Relaxed crystal structures

K2CrBr4F (P4/mmm), relaxed in r2SCAN+U:
{"group": "P4/mmm", "cell": {"a": 7.63, "c": 3.975}, "sites": [["Cr", "1a", 0, 0, 0], ["F", "1b", 0, 0, 0.5], ["K", "2e", 0, 0.5, 0.5], ["Br", "4j", 0.2335, 0.2335, 0]]}

K2CrI4F (P4/mmm), relaxed in r2SCAN+U:
{"group": "P4/mmm", "cell": {"a": 8.315, "c": 4.088}, "sites": [["Cr", "1a", 0, 0, 0], ["F", "1b", 0, 0, 0.5], ["K", "2e", 0, 0.5, 0.5], ["I", "4j", 0.2345, 0.2345, 0]]}

KCrBr2F2 (P-62m), relaxed in r2SCAN+U:
{"group": "P-62m", "cell": {"a": 11.006, "c": 3.877}, "sites": [["K", "3g", 0.5551, 0, 0.5], ["Cr", "3f", 0.1949, 0, 0], ["F", "3f", 0.8555, 0, 0], ["F", "3g", 0.1881, 0, 0.5], ["Br", "6j", 0.4445, 0.1874, 0]]}

K3CrBr5F (Pm), relaxed in r2SCAN+U:
{"group": "Pm", "cell": {"a": 8.503, "b": 3.978, "c": 8.757, "beta": 87.24}, "sites": [["Cr", "1a", 0, 0, 0], ["F", "1b", 0.0004, 0.5, 0.0046], ["Br", "1a", 0.2839, 0, 0.0828], ["Br", "1a", 0.9081, 0, 0.28], ["Br", "1a", 0.7161, 0, 0.9274], ["Br", "1a", 0.0979, 0, 0.7279], ["Br", "1a", 0.4668, 0, 0.4849], ["K", "1b", 0.4265, 0.5, 0.7828], ["K", "1b", 0.1691, 0.5, 0.4135], ["K", "1b", 0.6126, 0.5, 0.2231]]}

KCrI2F2 (P-62m), relaxed in r2SCAN+U:
{"group": "P-62m", "cell": {"a": 11.817, "c": 3.958}, "sites": [["K", "3g", 0.5418, 0, 0.5], ["Cr", "3f", 0.1813, 0, 0], ["F", "3f", 0.8653, 0, 0], ["F", "3g", 0.176, 0, 0.5], ["I", "6j", 0.4357, 0.1907, 0]]}

K4Cr3Br7F6 (P-6), relaxed in r2SCAN+U:
{"group": "P-6", "cell": {"a": 11.821, "c": 3.9}, "sites": [["Cr", "3j", 0.2108, 0.129, 0], ["F", "3k", 0.2006, 0.1207, 0.5], ["F", "3j", 0.0959, 0.9386, 0], ["Br", "3j", 0.4048, 0.0988, 0], ["Br", "3j", 0.3562, 0.3646, 0], ["Br", "1c", "1/3", "2/3", 0], ["K", "1f", "2/3", "1/3", 0.5], ["K", "3k", 0.2512, 0.8377, 0.5]]}

KCrBr2F2 (P2/c), relaxed in r2SCAN+U:
{"group": "P2/c", "cell": {"a": 7.014, "b": 7.989, "c": 5.302, "beta": 104.19}, "sites": [["Cr", "2e", 0, 0.0997, 0.25], ["K", "2f", 0.5, 0.2579, 0.75], ["F", "4g", 0.8503, 0.0759, 0.8894], ["Br", "4g", 0.7768, 0.3126, 0.3416]]}

KCrBr2F2 (C2/c), relaxed in r2SCAN+U:
{"group": "C2/c", "cell": {"a": 7.178, "b": 16.009, "c": 5.301, "beta": 104.9}, "sites": [["K", "4e", 0, 0.1506, 0.25], ["Cr", "4e", 0, 0.4516, 0.25], ["Br", "8f", 0.2166, 0.344, 0.1613], ["F", "8f", 0.1469, 0.4617, 0.6128]]}
